Relaxed surfaces of Cu2HgGeSeS3 (Cm)

Miller indices refer to the conventional cell with roughly a = 8.0 Å, b = 8.0 Å, c = 6.7 Å, beta = 126.1°. A slab's termination, or an adsorbate's site, needn't be the most stable one. Unless it was free, the lattice is the bulk crystal's, which may come from another functional.

A (001) slab (6 Cu, 3 Ge, 3 Hg, 9 S and 3 Se atoms), relaxed in r2SCAN with the first 10 atoms held:
24
Lattice="5.5766 0 0 -0.0134 5.5765 0 0 0 30.1005" pbc="T T F"
Cu 1.429 1.521 12.39
Cu 4.045 4.143 12.39
S 2.894 0.174 13.537
S 5.396 2.682 13.537
Ge 4.165 1.408 14.947
Hg 1.325 4.241 14.964
S 5.4 0.176 16.383
Se 2.863 2.707 16.459
Cu 1.227 1.392 17.71
Cu 4.174 4.346 17.71
Cu 1.441 1.374 8.072
S 0.117 3.03 8.187
S 2.721 5.274 8.186
Hg 4.156 1.421 9.531
Ge 1.407 4.167 9.654
S 2.654 2.916 11.068
Se 0.087 5.478 11.141
S 0.055 2.988 18.854
S 2.569 5.523 18.859
Ge 1.355 4.214 20.242
Hg 4.156 1.432 20.363
S 2.691 3.126 21.686
Cu 1.367 1.49 21.905
Se 5.54 5.317 21.865

A (010) slab (6 Cu, 3 Ge, 3 Hg, 9 S and 3 Se atoms), relaxed in r2SCAN:
24
Lattice="6.5941 0 0 -1.9291 6.3705 0 0 0 25.7208" pbc="T T F"
S 2.259 0.782 6.946
Cu 0.305 0.544 7.719
Se 1.568 4.062 8.694
Ge 3.097 0.055 8.801
S 5.273 0.725 9.059
Hg -0.702 3.193 9.341
S 2.047 0.826 10.678
Cu 4.612 6.294 10.78
Cu 2.153 3.151 10.882
S 4.303 4.05 11.102
Se 5.636 0.866 12.86
Ge 5.49 3.24 12.86
S 1.106 3.761 12.86
Hg 1.212 6.357 12.86
S 4.303 4.05 14.619
Cu 2.153 3.151 14.839
Cu 4.612 6.294 14.941
S 2.047 0.826 15.043
Hg -0.702 3.193 16.38
S 5.273 0.725 16.662
Ge 3.097 0.055 16.92
Se 1.568 4.062 17.026
Cu 0.305 0.544 18.002
S 2.259 0.782 18.774

A (001) slab (6 Cu, 3 Ge, 3 Hg, 9 S and 3 Se atoms), relaxed in r2SCAN with the first 8 atoms held:
24
Lattice="5.5766 0 0 -0.0134 5.5765 0 0 0 28.6817" pbc="T T F"
S 5.4 0.176 12.39
Se 2.863 2.707 12.466
Cu 1.227 1.392 13.717
Cu 4.174 4.346 13.717
S 0.062 2.999 14.864
S 2.564 5.507 14.864
Hg 4.083 1.49 16.291
Ge 1.333 4.233 16.274
Se 0.584 4.981 7.257
S 2.18 3.388 7.364
Cu 1.419 1.458 8.298
Cu 4.108 4.154 8.298
S 2.95 0.195 9.542
S 5.375 2.626 9.542
Hg 1.328 4.239 10.926
Ge 4.163 1.41 10.967
S 2.575 2.994 17.697
Se 0.024 5.539 17.788
Cu 1.391 1.578 19.067
Cu 3.989 4.181 19.067
S 2.859 0.21 20.185
S 5.36 2.717 20.185
Hg 0.506 5.058 21.399
Ge 4.236 1.337 21.694

A (110) slab (12 Cu, 6 Ge, 6 Hg, 18 S and 6 Se atoms), relaxed in r2SCAN with the first 22 atoms held:
48
Lattice="6.5941 0 0 -1.9291 10.1306 0 0 0 28.9999" pbc="T T F"
S 4.431 4.263 11.338
S 0.17 9.328 11.338
Hg 5.562 2.03 12.023
Hg 1.3 7.095 12.023
Se 1.457 2.577 12.699
Se 3.79 7.642 12.699
Cu 2.331 0.373 13.293
Cu 4.664 5.438 13.293
S 4.431 0.893 14.064
S 0.17 5.959 14.064
Ge 1.324 4.072 14.548
Ge 3.657 9.137 14.548
S 3.513 4.423 14.983
S -0.748 9.489 14.983
Cu 4.664 2.559 15.622
Cu 0.402 7.624 15.622
S 0.17 3.204 16.292
S 2.502 8.269 16.292
Hg 1.3 0.971 16.977
Hg 3.633 6.036 16.977
Se 3.79 1.517 17.652
Se -0.472 6.582 17.652
Se 5.543 3.631 7.645
Se 1.603 8.974 7.572
Hg -0.589 7.993 7.988
Cu 2.083 6.989 8.783
Cu 0.049 1.949 8.892
S 2.245 2.057 8.944
S 4.3 6.9 9.169
Ge 5.545 4.915 9.499
Ge 3.26 0.235 9.63
S 5.492 0.409 10.024
S 1.123 5.458 10.043
Cu 2.348 3.581 10.608
Cu 4.676 8.659 10.677
Cu 0.272 4.33 18.316
Cu 2.693 9.415 18.299
S 2.434 4.888 18.949
S -1.773 9.964 19.016
Ge 3.736 3.11 19.454
Ge -0.735 7.966 19.572
S 1.579 8.208 19.96
Cu 0.54 1.76 20.086
S 5.785 3.523 20.131
Cu 3.132 6.565 20.194
Hg 3.218 0.178 20.957
S 2.448 2.37 21.224
S 4.906 7.18 21.321

A (11-1) slab (12 Cu, 6 Ge, 6 Hg, 18 S and 6 Se atoms), relaxed in r2SCAN with the first 22 atoms held:
48
Lattice="6.6561 0 0 1.9111 10.0934 0 0 0 28.9157" pbc="T T F"
S 0.942 3.377 11.326
S 5.226 8.424 11.326
Hg 5.178 3.913 11.995
Hg 2.806 8.96 11.995
S 4.016 1.704 12.703
S 1.644 6.75 12.703
Cu 1.922 2.498 13.19
Cu 6.206 7.545 13.19
Se 0.784 0.514 14.051
Se 5.068 5.561 14.051
Ge 5.126 0.865 14.49
Ge 2.754 5.912 14.49
S 1.644 3.985 14.918
S 5.928 9.032 14.918
Cu 6.206 4.288 15.8
Cu 3.833 9.334 15.8
S 5.226 2.277 16.251
S 2.853 7.323 16.251
Hg 2.806 2.813 16.92
Hg 7.089 7.86 16.92
S 1.644 0.603 17.628
S 5.928 5.65 17.628
S 6.49 2.815 7.713
S 3.929 7.59 7.807
Hg 4.73 9.783 7.998
Cu 4.855 3.672 8.822
Se 7.328 6.428 8.845
Cu 2.079 8.303 8.919
Se 3.167 1.855 9.059
Ge 0.758 2.046 9.501
Ge 5.196 6.924 9.619
S 6.357 0.054 10.03
S 3.912 5.135 10.12
Cu 4.203 0.391 10.798
Cu 1.712 5.466 10.79
Cu 6.205 1.401 18.117
Cu 3.863 6.503 18.148
Se 2.631 4.484 18.973
Se 7.046 9.501 19.011
Ge 4.684 9.681 19.365
Ge 6.98 5.025 19.509
S 5.778 3.011 19.801
S 3.734 7.811 19.997
Cu 1.556 7.776 20.197
Cu 3.596 2.782 20.25
Hg 0.849 1.884 20.897
S 6.975 6.258 21.237
S 2.942 0.924 21.291

A (010) slab (12 Cu, 6 Ge, 6 Hg, 18 S and 6 Se atoms), relaxed in r2SCAN:
48
Lattice="7.8959 0 0 0.104 10.6403 0 0 0 26.3508" pbc="T T F"
S 6.064 9.723 6.975
S 2.069 9.427 7.526
Cu 4.104 10.241 7.697
Cu 7.961 10.351 7.807
Ge 6.052 3.098 8.848
Hg 6.006 8.02 8.823
Se 0.272 6.521 9.158
S 3.862 6.66 9.219
Se 4.224 1.354 9.255
S 7.698 1.379 9.273
Ge 2.104 8.03 9.279
Hg 1.967 2.424 9.707
S 5.974 4.167 10.962
Cu 7.862 0.009 11.099
Cu 4.031 5.385 11.087
S 2.07 9.478 11.054
Cu 3.951 0.026 11.294
Cu 7.897 5.404 11.28
S 6.019 9.458 11.302
S 2.031 4.244 11.47
Hg 5.93 2.824 13.105
Ge 6.051 8.132 13.091
Se 0.202 1.284 13.162
S 3.793 1.348 13.163
Se 4.202 6.604 13.189
S 7.793 6.668 13.187
Hg 2.034 8.144 13.246
Ge 2.051 2.812 13.26
S 6.031 9.565 14.881
S 2.019 4.138 15.049
Cu 3.897 0.084 15.071
Cu 0.055 5.347 15.056
Cu 0.031 0.065 15.264
S 5.966 4.158 15.297
Cu 3.966 5.329 15.252
S 2.078 9.487 15.389
Hg 5.967 7.744 16.644
S 7.758 1.339 17.132
Ge 6 2.71 17.072
Se 0.328 6.675 17.095
S 3.802 6.7 17.078
Se 4.168 1.201 17.193
Hg 2.006 2.7 17.528
Ge 2.157 8.418 17.503
Cu 3.961 5.03 18.544
Cu 0.104 4.921 18.653
S 5.965 4.107 18.825
S 2.064 4.403 19.376
